Relaxed point defects in MgB7 (Imma)

Each is one defect in a periodic cell, named by the atoms that it adds and removes. Nearby atoms may have rearranged, and its site needn't be the most stable one. Unless it was free, the lattice is the bulk crystal's, which may come from another functional.

One interstitial Fe atom (B112FeMg16, charge +4, atomic moments summing to 3.6 μB), loosely relaxed in HSE06:
129
Lattice="-5.9571 0 -8.0997 -5.9571 0 8.0997 0 10.4362 0" pbc="T T T"
B -5.959 6.955 -7.901
B -5.994 8.698 -7.898
B -6.889 5.885 -6.784
B -5.03 5.864 -6.78
B -5.1 9.781 -6.778
B -5.986 0.883 -6.683
B -5.966 4.357 -6.682
Mg -4.496 2.642 -6.035
B -3.956 9.768 -5.322
Mg -6.091 7.751 -5.155
B -5.967 1.462 -4.992
B -5.972 3.772 -4.983
B -7.473 0.814 -4.41
B -4.458 0.831 -4.397
B -7.474 4.417 -4.412
B -4.455 4.396 -4.394
B -8.937 3.493 -3.851
B -8.937 1.745 -3.844
B -2.98 1.746 -3.83
B -2.98 3.478 -3.835
B -7.466 6.034 -3.686
B -4.447 6.022 -3.673
B -7.466 9.626 -3.668
B -4.452 9.619 -3.66
B -5.95 6.698 -3.122
B -5.956 8.936 -3.132
Mg -5.927 2.647 -2.967
B -9.873 0.679 -2.722
B -8.002 0.679 -2.722
B -3.902 0.672 -2.725
B -2.057 0.672 -2.725
B -3.909 4.549 -2.716
B -2.051 4.549 -2.716
B -9.869 4.57 -2.736
B -8.005 4.57 -2.736
B -8.937 6.083 -2.646
B -2.98 6.066 -2.619
B -8.937 9.608 -2.62
B -2.98 9.579 -2.619
Mg -7.44 7.808 -2.064
Mg -4.461 7.812 -2.028
Mg -1.498 7.812 -2.028
B -5.93 9.583 -1.455
B -6.848 0.691 -1.358
B -5.955 6.073 -1.425
B -5.009 0.675 -1.332
B -6.884 4.554 -1.327
B -5.027 4.555 -1.319
Mg -8.937 2.767 -1.231
Mg -2.98 2.655 -1.073
B -8.937 6.689 -0.961
B -2.98 6.697 -0.933
B -8.937 8.893 -0.884
B -2.98 8.948 -0.928
B -10.456 6.022 -0.377
B -7.418 6.022 -0.377
B -4.49 6.032 -0.37
B -1.47 6.032 -0.37
B -10.523 9.629 -0.426
B -7.351 9.629 -0.426
B -4.479 9.623 -0.38
B -1.481 9.624 -0.38
B -5.92 1.758 -0.222
B -5.947 3.487 -0.204
B -5.958 6.955 0.198
B -5.924 8.698 0.201
B -10.521 0.877 0.318
B -7.354 0.877 0.317
B -4.473 0.826 0.355
B -1.487 0.826 0.355
B -10.462 4.387 0.355
B -7.412 4.387 0.355
B -4.489 4.407 0.367
B -1.471 4.407 0.367
B -2.98 1.472 0.939
B -8.937 1.554 0.902
B -8.937 3.737 0.932
B -2.98 3.761 0.949
Fe -8.937 9.986 0.888
Mg -2.98 7.783 1.095
Mg -8.937 7.285 1.158
B -6.887 5.863 1.319
B -5.028 5.885 1.315
B -6.818 9.781 1.321
B -4.992 9.774 1.315
B -0.968 9.775 1.316
B -5.931 0.883 1.416
B -5.951 4.357 1.418
Mg -4.452 2.619 2.047
Mg -1.508 2.619 2.047
Mg -7.421 2.642 2.065
B -2.98 0.861 2.639
B -2.98 4.373 2.625
B -8.937 0.879 2.672
B -8.937 4.335 2.655
B -3.91 5.889 2.73
B -2.05 5.889 2.73
B -3.907 9.771 2.74
B -2.053 9.771 2.74
B -9.877 5.843 2.757
B -7.997 5.843 2.758
B -7.961 9.768 2.778
Mg -5.826 7.751 2.945
B -5.951 1.462 3.107
B -5.945 3.772 3.117
B -7.459 0.831 3.703
B -4.445 0.814 3.69
B -7.462 4.396 3.706
B -4.443 4.417 3.687
B -8.937 6.939 3.856
B -2.98 6.962 3.85
B -8.937 8.686 3.872
B -2.98 8.701 3.861
B -7.47 6.022 4.427
B -4.451 6.034 4.414
B -7.465 9.619 4.44
B -4.451 9.626 4.431
B -5.967 6.697 4.977
B -5.961 8.936 4.968
Mg -5.99 2.647 5.132
Mg -4.477 7.808 6.036
B -5.987 9.584 6.645
B -5.069 0.692 6.741
B -5.962 6.074 6.675
B -6.908 0.675 6.767
B -6.89 4.555 6.781
B -5.033 4.554 6.773
B -5.997 1.758 7.877
B -5.97 3.487 7.895

One interstitial Fe atom (B112FeMg16, charge +3, atomic moments summing to 4.3 μB), loosely relaxed in HSE06:
129
Lattice="-5.9571 0 -8.0997 -5.9571 0 8.0997 0 10.4362 0" pbc="T T T"
B -5.96 6.956 -7.902
B -5.995 8.701 -7.896
B -6.886 5.885 -6.783
B -5.032 5.865 -6.78
B -6.922 9.784 -6.779
B -5.11 9.79 -6.773
B -5.989 0.886 -6.674
B -5.966 4.358 -6.675
Mg -4.495 2.641 -6.041
B -3.95 9.776 -5.322
Mg -6.087 7.773 -5.13
B -5.967 1.478 -4.985
B -5.971 3.756 -4.98
B -7.472 0.812 -4.411
B -4.458 0.831 -4.397
B -7.473 4.413 -4.417
B -4.455 4.394 -4.397
B -8.937 3.49 -3.851
B -8.937 1.74 -3.846
B -2.98 1.744 -3.83
B -2.98 3.477 -3.833
B -7.465 6.03 -3.695
B -4.448 6.02 -3.679
B -7.466 9.626 -3.678
B -4.453 9.62 -3.668
B -5.95 6.685 -3.117
B -5.954 8.953 -3.117
Mg -5.928 2.643 -2.962
B -9.871 0.672 -2.723
B -8.003 0.672 -2.723
B -3.902 0.669 -2.725
B -2.058 0.669 -2.725
B -9.869 4.567 -2.74
B -8.005 4.567 -2.74
B -3.908 4.55 -2.719
B -2.052 4.55 -2.719
B -8.937 6.08 -2.651
B -2.98 6.068 -2.619
B -8.937 9.589 -2.62
B -2.98 9.571 -2.62
Mg -7.44 7.809 -2.067
Mg -4.463 7.814 -2.028
Mg -1.498 7.814 -2.029
B -6.848 0.686 -1.354
B -5.955 6.078 -1.429
B -5.929 9.578 -1.45
B -5.01 0.673 -1.329
B -6.883 4.554 -1.327
B -5.027 4.558 -1.317
Mg -8.937 2.755 -1.222
Mg -2.98 2.65 -1.076
B -8.937 6.665 -0.981
B -2.98 6.692 -0.941
B -8.937 8.914 -0.911
B -2.98 8.959 -0.938
B -10.459 6.021 -0.377
B -7.416 6.02 -0.377
B -4.491 6.033 -0.366
B -1.469 6.033 -0.366
B -10.528 9.632 -0.407
B -7.346 9.632 -0.407
B -4.474 9.627 -0.368
B -1.486 9.627 -0.367
B -5.921 1.757 -0.222
B -5.946 3.489 -0.202
B -5.958 6.956 0.197
B -5.922 8.701 0.203
B -10.524 0.869 0.326
B -7.35 0.869 0.325
B -4.471 0.827 0.359
B -1.489 0.827 0.359
B -10.462 4.39 0.355
B -7.412 4.39 0.355
B -4.487 4.411 0.368
B -1.473 4.411 0.368
B -8.937 1.545 0.91
B -2.98 1.489 0.935
B -8.937 3.743 0.933
B -2.98 3.75 0.942
Fe -8.937 9.962 0.888
Mg -8.937 7.269 1.13
Mg -2.979 7.802 1.075
B -6.885 5.864 1.319
B -5.031 5.885 1.316
B -6.807 9.79 1.327
B -4.995 9.784 1.321
B -5.928 0.885 1.426
B -5.951 4.357 1.425
Mg -4.452 2.62 2.044
Mg -1.508 2.62 2.044
Mg -7.422 2.641 2.059
B -2.98 0.864 2.629
B -2.98 4.369 2.617
B -8.937 0.888 2.669
B -8.937 4.334 2.652
B -3.908 5.885 2.724
B -2.052 5.885 2.724
B -3.902 9.775 2.738
B -2.059 9.775 2.738
B -9.875 5.841 2.753
B -7.999 5.841 2.753
B -7.967 9.776 2.777
Mg -5.829 7.773 2.97
B -5.95 1.478 3.114
B -5.946 3.756 3.12
B -7.459 0.831 3.703
B -4.445 0.812 3.689
B -7.462 4.394 3.703
B -4.444 4.413 3.682
B -2.98 6.958 3.843
B -8.937 6.938 3.853
B -8.937 8.688 3.872
B -2.98 8.702 3.862
B -7.47 6.02 4.421
B -4.452 6.03 4.405
B -7.464 9.62 4.431
B -4.451 9.626 4.422
B -5.967 6.684 4.982
B -5.963 8.953 4.983
Mg -5.988 2.643 5.138
Mg -4.477 7.809 6.033
B -5.069 0.686 6.746
B -5.963 6.079 6.671
B -5.988 9.578 6.65
B -6.907 0.673 6.771
B -6.89 4.558 6.782
B -5.035 4.554 6.773
B -5.996 1.757 7.878
B -5.971 3.489 7.898

One interstitial Fe atom (B112FeMg16, charge +2, atomic moments summing to 3.6 μB), loosely relaxed in HSE06:
129
Lattice="-5.9571 0 -8.0997 -5.9571 0 8.0997 0 10.4362 0" pbc="T T T"
B -5.96 6.957 -7.902
B -5.994 8.702 -7.899
B -6.885 5.885 -6.781
B -5.032 5.869 -6.78
B -6.915 9.783 -6.779
B -5.099 9.789 -6.779
B -5.977 0.88 -6.68
B -5.961 4.357 -6.672
Mg -4.486 2.632 -6.047
B -3.942 9.778 -5.311
Mg -6.047 7.798 -5.134
B -5.965 1.48 -4.99
B -5.967 3.751 -4.979
B -7.472 0.813 -4.416
B -4.453 0.83 -4.401
B -7.472 4.41 -4.416
B -4.453 4.399 -4.396
B -8.937 1.739 -3.851
B -8.937 3.487 -3.851
B -2.98 1.749 -3.824
B -2.98 3.483 -3.828
B -7.465 6.028 -3.696
B -4.447 6.024 -3.675
B -7.467 9.626 -3.685
B -4.452 9.628 -3.668
B -5.952 6.686 -3.118
B -5.953 8.957 -3.118
Mg -5.924 2.624 -2.964
B -9.87 0.67 -2.73
B -8.005 0.67 -2.73
B -3.9 0.677 -2.721
B -2.06 0.677 -2.721
B -9.867 4.563 -2.737
B -8.007 4.563 -2.737
B -3.908 4.556 -2.716
B -2.052 4.556 -2.716
B -8.937 6.077 -2.646
B -2.98 6.073 -2.613
B -8.937 9.588 -2.625
B -2.98 9.578 -2.614
Mg -7.438 7.811 -2.074
Mg -4.46 7.821 -2.031
Mg -1.5 7.821 -2.031
B -5.929 9.577 -1.451
B -6.853 0.682 -1.355
B -5.956 6.079 -1.427
B -5.013 0.673 -1.327
B -6.885 4.553 -1.324
B -5.03 4.558 -1.315
Mg -8.936 2.73 -1.171
Mg -2.98 2.636 -1.084
B -8.937 6.686 -0.981
B -2.98 6.699 -0.936
B -8.937 8.905 -0.94
B -2.98 8.958 -0.934
B -10.455 6.024 -0.377
B -7.419 6.023 -0.377
B -4.491 6.034 -0.364
B -1.469 6.034 -0.364
B -10.531 9.629 -0.419
B -7.343 9.628 -0.419
B -4.474 9.627 -0.365
B -1.486 9.627 -0.365
B -5.931 1.753 -0.219
B -5.949 3.488 -0.201
B -5.958 6.957 0.198
B -5.923 8.702 0.2
B -10.503 0.864 0.324
B -7.372 0.864 0.324
B -4.477 0.825 0.36
B -1.483 0.825 0.361
B -10.456 4.394 0.36
B -7.418 4.394 0.36
B -4.489 4.41 0.368
B -1.471 4.41 0.368
B -2.98 1.487 0.931
B -8.937 1.552 0.914
B -2.98 3.745 0.94
Fe -8.937 9.876 0.88
B -8.937 3.741 0.951
Mg -8.937 7.299 1.137
Mg -2.979 7.812 1.082
B -6.886 5.868 1.32
B -5.033 5.885 1.318
B -6.818 9.789 1.321
B -5.002 9.783 1.32
B -5.94 0.88 1.42
B -5.956 4.357 1.428
Mg -4.458 2.617 2.037
Mg -1.502 2.617 2.038
Mg -7.43 2.632 2.053
B -2.98 0.864 2.624
B -8.937 4.344 2.647
B -2.98 4.365 2.618
B -8.937 0.884 2.658
B -3.907 5.883 2.724
B -2.053 5.883 2.724
B -3.901 9.775 2.733
B -2.059 9.775 2.733
B -9.875 5.85 2.757
B -8 5.85 2.757
B -7.975 9.778 2.789
Mg -5.868 7.798 2.966
B -5.952 1.481 3.109
B -5.951 3.751 3.121
B -7.464 0.83 3.699
B -4.446 0.813 3.684
B -7.465 4.399 3.704
B -4.445 4.41 3.684
B -2.98 6.956 3.842
B -8.937 6.946 3.862
B -8.937 8.698 3.888
B -2.98 8.702 3.856
B -7.47 6.024 4.424
B -4.452 6.028 4.404
B -7.464 9.628 4.432
B -4.451 9.626 4.415
B -5.965 6.686 4.982
B -5.964 8.957 4.982
Mg -5.992 2.624 5.135
Mg -4.48 7.81 6.026
B -5.988 9.577 6.649
B -5.064 0.682 6.745
B -5.961 6.079 6.672
B -6.904 0.673 6.772
B -6.887 4.558 6.785
B -5.032 4.553 6.775
B -5.986 1.753 7.88
B -5.968 3.488 7.899

One interstitial Fe atom (B112FeMg16, charge +1, atomic moments summing to 2.7 μB), loosely relaxed in HSE06:
129
Lattice="-5.9571 0 -8.0997 -5.9571 0 8.0997 0 10.4362 0" pbc="T T T"
B -5.963 6.957 -7.906
B -5.993 8.704 -7.905
B -6.885 5.885 -6.783
B -5.033 5.873 -6.781
B -6.904 9.779 -6.781
B -5.087 9.78 -6.779
B -5.975 0.875 -6.677
B -5.96 4.36 -6.673
Mg -4.486 2.629 -6.053
B -3.941 9.774 -5.318
Mg -6.016 7.837 -5.14
B -5.967 1.482 -4.987
B -5.964 3.748 -4.977
B -7.473 0.813 -4.416
B -4.451 0.834 -4.402
B -7.471 4.407 -4.417
B -4.452 4.404 -4.397
B -8.937 1.736 -3.851
B -8.937 3.485 -3.851
B -2.98 1.752 -3.827
B -2.98 3.487 -3.829
B -7.466 6.028 -3.697
B -4.447 6.029 -3.676
B -7.467 9.627 -3.687
B -4.45 9.634 -3.671
B -5.953 6.69 -3.121
B -5.952 8.964 -3.117
Mg -5.925 2.594 -2.959
B -9.869 0.666 -2.729
B -8.005 0.666 -2.729
B -3.9 0.682 -2.721
B -2.06 0.682 -2.721
B -9.867 4.559 -2.737
B -8.008 4.559 -2.737
B -3.908 4.559 -2.716
B -2.052 4.559 -2.717
B -8.937 6.073 -2.645
B -2.98 6.078 -2.614
B -8.937 9.579 -2.627
B -2.98 9.584 -2.614
Mg -7.437 7.814 -2.066
Mg -4.464 7.828 -2.026
Mg -1.497 7.828 -2.026
B -5.957 6.079 -1.429
B -5.94 9.585 -1.448
B -6.862 0.679 -1.343
B -5.014 0.674 -1.323
B -6.888 4.554 -1.324
B -5.033 4.555 -1.318
Mg -8.936 2.691 -1.151
Mg -2.979 2.608 -1.089
B -8.937 6.687 -0.985
B -8.937 8.894 -0.96
B -2.98 6.696 -0.934
B -2.98 8.966 -0.934
B -10.454 6.026 -0.377
B -7.42 6.026 -0.377
B -4.491 6.031 -0.366
B -1.469 6.031 -0.366
B -10.503 9.607 -0.418
B -7.372 9.607 -0.418
B -4.48 9.63 -0.369
B -1.48 9.63 -0.369
B -5.938 1.749 -0.216
B -5.955 3.487 -0.2
B -5.954 6.957 0.194
B -5.924 8.703 0.194
B -10.481 0.858 0.344
B -7.393 0.857 0.344
B -4.481 0.825 0.361
B -1.48 0.825 0.361
B -10.452 4.4 0.361
B -7.422 4.399 0.361
B -4.492 4.407 0.366
B -1.468 4.407 0.366
B -2.98 1.489 0.936
B -8.937 1.553 0.922
B -2.98 3.744 0.935
Fe -8.937 9.86 0.903
B -8.937 3.746 0.952
Mg -8.936 7.328 1.129
Mg -2.978 7.831 1.081
B -6.884 5.873 1.319
B -5.032 5.885 1.317
B -6.83 9.779 1.32
B -5.013 9.779 1.318
B -5.942 0.875 1.423
B -5.958 4.359 1.427
Mg -7.431 2.629 2.047
Mg -4.464 2.615 2.033
Mg -1.497 2.615 2.033
B -8.937 0.888 2.647
B -2.98 0.862 2.625
B -8.937 4.35 2.645
B -2.98 4.361 2.618
B -3.907 5.88 2.722
B -2.053 5.88 2.722
B -3.904 9.774 2.731
B -2.056 9.774 2.731
B -9.874 5.857 2.755
B -8.001 5.857 2.755
B -7.976 9.774 2.782
Mg -5.898 7.838 2.959
B -5.951 1.482 3.112
B -5.953 3.748 3.123
B -7.466 0.834 3.698
B -4.445 0.814 3.684
B -7.465 4.404 3.703
B -4.446 4.407 3.683
B -2.98 6.953 3.84
B -8.937 6.953 3.864
B -8.937 8.706 3.895
B -2.98 8.702 3.854
B -7.471 6.029 4.423
B -4.451 6.028 4.403
B -7.467 9.634 4.428
B -4.45 9.627 4.413
B -5.964 6.69 4.978
B -5.966 8.963 4.983
Mg -5.99 2.595 5.141
Mg -4.48 7.814 6.034
B -5.96 6.08 6.671
B -5.978 9.585 6.652
B -6.904 0.674 6.777
B -5.055 0.679 6.757
B -6.884 4.555 6.782
B -5.03 4.555 6.776
B -5.979 1.749 7.884
B -5.962 3.487 7.899

One interstitial Fe atom (B112FeMg16, atomic moments summing to 2 μB), loosely relaxed in HSE06:
129
Lattice="-5.9571 0 -8.0997 -5.9571 0 8.0997 0 10.4362 0" pbc="T T T"
B -5.965 6.957 -7.911
B -5.993 8.705 -7.906
B -6.886 5.885 -6.787
B -5.032 5.877 -6.786
B -6.898 9.777 -6.778
B -5.073 9.773 -6.776
B -5.97 0.873 -6.675
B -5.96 4.36 -6.678
Mg -4.479 2.624 -6.06
B -3.932 9.775 -5.312
Mg -5.935 7.866 -5.15
B -5.964 1.481 -4.985
B -5.964 3.747 -4.981
B -7.473 0.816 -4.415
B -4.45 0.832 -4.393
B -7.471 4.408 -4.421
B -4.45 4.401 -4.402
B -8.937 1.737 -3.853
B -8.937 3.485 -3.857
B -2.98 1.751 -3.822
B -2.98 3.485 -3.829
B -7.466 6.03 -3.702
B -4.446 6.026 -3.682
B -7.47 9.629 -3.687
B -4.449 9.63 -3.667
B -5.952 6.694 -3.127
B -5.956 8.965 -3.11
Mg -5.926 2.58 -2.958
B -9.867 0.665 -2.729
B -8.008 0.665 -2.729
B -3.901 0.68 -2.713
B -2.059 0.68 -2.713
B -9.866 4.557 -2.743
B -8.008 4.557 -2.743
B -3.908 4.556 -2.721
B -2.053 4.556 -2.721
B -8.937 6.069 -2.649
B -2.98 6.075 -2.618
B -8.937 9.58 -2.62
B -2.98 9.583 -2.607
Mg -7.443 7.82 -2.065
Mg -4.466 7.831 -2.022
Mg -1.495 7.831 -2.022
B -5.957 6.081 -1.433
B -5.948 9.582 -1.438
B -6.866 0.674 -1.338
B -5.019 0.674 -1.318
B -6.886 4.553 -1.33
B -5.032 4.556 -1.323
Mg -2.98 2.592 -1.09
Mg -8.936 2.674 -1.132
B -8.937 6.689 -1.002
B -2.98 6.699 -0.938
B -8.937 8.886 -0.95
B -2.98 8.969 -0.927
B -10.452 6.029 -0.386
B -7.423 6.029 -0.386
B -4.491 6.03 -0.369
B -1.469 6.031 -0.369
B -10.485 9.602 -0.401
B -7.389 9.601 -0.402
B -4.483 9.631 -0.365
B -1.477 9.631 -0.365
B -5.947 1.747 -0.211
B -5.953 3.486 -0.204
B -5.953 6.957 0.189
B -5.924 8.705 0.193
B -10.475 0.846 0.348
B -7.399 0.846 0.347
B -4.486 0.824 0.366
B -1.474 0.825 0.366
B -10.454 4.403 0.355
B -7.421 4.403 0.355
B -4.491 4.406 0.361
B -1.469 4.407 0.361
B -8.937 1.528 0.935
B -2.98 1.486 0.937
B -2.98 3.738 0.933
B -8.937 3.763 0.941
Fe -8.937 9.854 0.958
Mg -8.936 7.394 1.093
Mg -2.976 7.842 1.09
B -6.886 5.877 1.314
B -5.032 5.885 1.313
B -6.844 9.773 1.324
B -5.019 9.776 1.321
B -5.947 0.872 1.425
B -5.958 4.359 1.422
Mg -7.439 2.623 2.039
Mg -4.467 2.613 2.03
Mg -1.493 2.613 2.03
B -2.98 0.865 2.626
B -8.937 4.347 2.638
B -2.98 4.362 2.614
B -8.937 0.892 2.66
B -9.87 5.857 2.746
B -8.004 5.857 2.746
B -3.908 5.881 2.717
B -2.052 5.881 2.717
B -3.904 9.777 2.732
B -2.056 9.777 2.731
B -7.985 9.775 2.787
Mg -5.976 7.866 2.949
B -5.954 1.482 3.114
B -5.954 3.747 3.119
B -7.467 0.832 3.707
B -4.444 0.816 3.685
B -7.468 4.401 3.698
B -4.447 4.408 3.679
B -2.98 6.954 3.835
B -8.937 6.953 3.862
B -8.937 8.708 3.907
B -2.98 8.705 3.852
B -7.472 6.027 4.418
B -4.451 6.03 4.397
B -7.467 9.63 4.433
B -4.448 9.629 4.413
B -5.965 6.694 4.972
B -5.962 8.964 4.99
Mg -5.99 2.58 5.142
Mg -4.475 7.819 6.034
B -5.961 6.081 6.666
B -5.969 9.583 6.662
B -6.898 0.675 6.782
B -5.051 0.675 6.762
B -6.885 4.556 6.777
B -5.031 4.554 6.77
B -5.97 1.747 7.889
B -5.964 3.486 7.895

One interstitial Fe atom (B112FeMg16, charge -1, atomic moments summing to 1.2 μB), loosely relaxed in HSE06:
129
Lattice="-5.9571 0 -8.0997 -5.9571 0 8.0997 0 10.4362 0" pbc="T T T"
B -5.969 6.955 -7.912
B -5.995 8.703 -7.913
B -6.887 5.884 -6.784
B -5.033 5.877 -6.784
B -6.899 9.78 -6.781
B -5.973 0.871 -6.684
B -5.959 4.359 -6.677
B -5.08 9.733 -6.745
Mg -4.483 2.618 -6.052
B -3.96 9.748 -5.35
Mg -5.882 7.918 -5.144
B -5.969 1.471 -4.991
B -5.963 3.748 -4.979
B -7.475 0.815 -4.416
B -4.449 0.828 -4.398
B -7.471 4.406 -4.418
B -4.45 4.407 -4.404
B -8.937 1.735 -3.851
B -8.937 3.483 -3.855
B -2.98 1.746 -3.835
B -2.98 3.486 -3.838
B -7.466 6.03 -3.699
B -4.446 6.031 -3.681
B -7.468 9.627 -3.69
B -4.445 9.632 -3.676
B -5.955 6.698 -3.124
B -5.954 8.974 -3.1
Mg -5.912 2.548 -2.963
B -9.868 0.662 -2.73
B -8.006 0.662 -2.729
B -3.906 0.678 -2.72
B -2.055 0.678 -2.72
B -9.866 4.555 -2.74
B -8.008 4.555 -2.74
B -3.908 4.556 -2.722
B -2.052 4.556 -2.722
B -8.937 6.069 -2.644
B -2.98 6.077 -2.617
B -8.937 9.577 -2.627
B -2.98 9.594 -2.612
Mg -7.445 7.824 -2.056
Mg -4.465 7.839 -2.021
Mg -1.495 7.839 -2.022
B -5.956 6.078 -1.432
B -5.961 9.578 -1.425
B -6.87 0.682 -1.335
B -5.029 0.678 -1.326
B -6.887 4.551 -1.328
B -5.034 4.551 -1.323
Mg -2.98 2.565 -1.091
Mg -8.937 2.652 -1.134
B -8.937 6.683 -0.99
B -8.937 8.89 -0.953
B -2.98 6.696 -0.934
B -2.98 8.978 -0.932
B -10.452 6.027 -0.381
B -7.422 6.028 -0.381
B -4.491 6.027 -0.368
B -1.469 6.027 -0.368
B -10.471 9.599 -0.382
B -7.404 9.599 -0.382
B -4.483 9.634 -0.363
B -1.477 9.634 -0.363
B -5.949 1.743 -0.2
B -5.954 3.483 -0.201
B -5.948 6.955 0.187
B -5.923 8.703 0.187
B -10.458 0.844 0.351
B -7.417 0.845 0.351
B -4.484 0.825 0.353
B -1.476 0.825 0.353
B -10.453 4.402 0.359
B -7.421 4.402 0.359
B -4.492 4.405 0.361
B -1.468 4.405 0.361
B -2.98 1.485 0.936
B -8.937 1.552 0.934
B -2.98 3.735 0.932
B -8.937 3.759 0.944
Fe -8.937 9.909 0.946
Mg -8.936 7.457 1.096
Mg -2.977 7.862 1.093
B -6.884 5.878 1.316
B -5.03 5.884 1.316
B -5.018 9.78 1.319
B -5.945 0.871 1.416
B -5.958 4.36 1.423
B -6.837 9.733 1.355
Mg -7.435 2.619 2.048
Mg -4.471 2.608 2.025
Mg -1.49 2.608 2.025
B -8.937 0.879 2.643
B -2.98 0.865 2.624
B -8.937 4.356 2.636
B -2.98 4.359 2.617
B -9.869 5.866 2.744
B -8.005 5.866 2.744
B -3.908 5.88 2.719
B -2.052 5.88 2.719
B -7.958 9.748 2.75
B -3.904 9.78 2.728
B -2.055 9.78 2.728
Mg -6.032 7.918 2.955
B -5.949 1.471 3.109
B -5.954 3.748 3.12
B -7.469 0.828 3.701
B -4.442 0.815 3.683
B -7.467 4.407 3.696
B -4.447 4.406 3.681
B -2.98 6.952 3.838
B -2.98 8.703 3.846
B -8.937 6.957 3.867
B -8.937 8.71 3.896
B -7.471 6.031 4.418
B -4.451 6.03 4.4
B -7.473 9.632 4.424
B -4.449 9.627 4.41
B -5.963 6.698 4.975
B -5.963 8.974 5
Mg -6.005 2.548 5.137
Mg -4.472 7.824 6.044
B -5.961 6.078 6.668
B -5.956 9.578 6.675
B -6.889 0.678 6.774
B -5.047 0.681 6.765
B -6.883 4.551 6.777
B -5.03 4.55 6.772
B -5.969 1.743 7.9
B -5.963 3.483 7.899

One interstitial Fe atom (B112FeMg16, charge -2), loosely relaxed in HSE06:
129
Lattice="-5.9571 0 -8.0997 -5.9571 0 8.0997 0 10.4362 0" pbc="T T T"
B -5.973 6.96 -7.912
B -6.008 8.708 -7.909
B -6.888 5.887 -6.783
B -5.036 5.885 -6.782
B -5.053 9.723 -6.761
B -6.912 9.778 -6.783
B -5.975 0.853 -6.681
B -5.957 4.362 -6.676
Mg -7.44 2.603 -6.077
Mg -4.473 2.607 -6.06
B -3.957 9.713 -5.36
Mg -5.841 7.956 -5.143
B -5.964 1.461 -4.991
B -5.96 3.747 -4.98
B -7.474 0.818 -4.41
B -4.435 0.822 -4.405
B -7.469 4.407 -4.417
B -4.448 4.407 -4.405
B -8.937 1.738 -3.852
B -8.938 3.484 -3.853
B -2.981 1.742 -3.837
B -2.98 3.484 -3.837
B -7.466 6.033 -3.699
B -4.447 6.032 -3.681
B -7.468 9.633 -3.683
B -4.448 9.621 -3.693
B -5.956 6.701 -3.125
B -5.954 8.981 -3.098
Mg -5.891 2.526 -2.965
B -9.867 0.667 -2.722
B -8.007 0.667 -2.722
B -3.902 0.679 -2.722
B -2.059 0.68 -2.722
B -9.866 4.556 -2.738
B -8.009 4.556 -2.738
B -3.906 4.558 -2.722
B -2.053 4.559 -2.723
B -8.938 6.07 -2.642
B -2.98 6.08 -2.617
B -8.937 9.58 -2.613
B -2.98 9.592 -2.619
Mg -7.446 7.835 -2.047
Mg -4.466 7.846 -2.021
Mg -1.494 7.846 -2.022
B -5.955 6.082 -1.431
B -5.967 9.578 -1.426
B -6.865 0.684 -1.331
B -5.023 0.675 -1.327
B -6.886 4.552 -1.328
B -5.035 4.553 -1.323
Mg -2.98 2.542 -1.094
Mg -8.938 2.629 -1.119
B -8.937 6.689 -0.99
B -2.98 6.7 -0.933
B -8.937 8.909 -0.925
B -2.98 8.98 -0.938
B -10.453 6.033 -0.38
B -7.421 6.033 -0.381
B -4.49 6.029 -0.367
B -1.47 6.028 -0.367
B -10.486 9.604 -0.384
B -7.389 9.604 -0.384
B -4.476 9.637 -0.362
B -1.484 9.637 -0.363
B -5.951 1.743 -0.195
B -5.954 3.484 -0.199
B -5.944 6.961 0.187
B -5.91 8.709 0.191
B -10.464 0.83 0.358
B -7.411 0.83 0.358
B -4.483 0.82 0.355
B -1.478 0.82 0.355
B -10.451 4.409 0.357
B -7.423 4.41 0.357
B -4.492 4.406 0.362
B -1.468 4.406 0.362
B -8.937 1.528 0.928
B -2.98 1.48 0.94
B -2.98 3.733 0.933
B -8.937 3.784 0.938
Fe -8.937 9.913 0.937
Mg -8.935 7.483 1.096
Mg -2.973 7.898 1.093
B -6.882 5.886 1.317
B -5.029 5.887 1.317
B -6.865 9.724 1.339
B -5.006 9.778 1.317
B -5.943 0.853 1.419
B -5.96 4.363 1.423
Mg -7.445 2.607 2.04
Mg -4.477 2.603 2.023
B -8.938 0.835 2.596
B -2.98 0.868 2.633
B -8.937 4.355 2.634
B -2.98 4.359 2.618
B -9.869 5.868 2.743
B -8.005 5.868 2.744
B -3.908 5.882 2.719
B -2.053 5.882 2.719
B -7.961 9.713 2.739
B -3.898 9.781 2.735
B -2.061 9.782 2.735
Mg -6.067 7.958 2.955
B -5.954 1.459 3.109
B -5.958 3.746 3.119
B -7.483 0.822 3.695
B -4.443 0.817 3.69
B -7.468 4.407 3.695
B -4.449 4.406 3.682
B -2.98 6.955 3.839
B -8.937 6.955 3.87
B -8.937 8.702 3.896
B -2.979 8.708 3.855
B -7.47 6.033 4.418
B -4.452 6.033 4.401
B -7.47 9.621 4.406
B -4.448 9.632 4.416
B -5.961 6.702 4.975
B -5.963 8.981 5.002
Mg -6.025 2.525 5.134
Mg -4.472 7.835 6.053
B -5.962 6.082 6.669
B -5.951 9.578 6.674
B -6.894 0.675 6.772
B -5.053 0.684 6.769
B -6.882 4.553 6.776
B -5.031 4.552 6.772
B -5.966 1.743 7.905
B -5.963 3.484 7.901
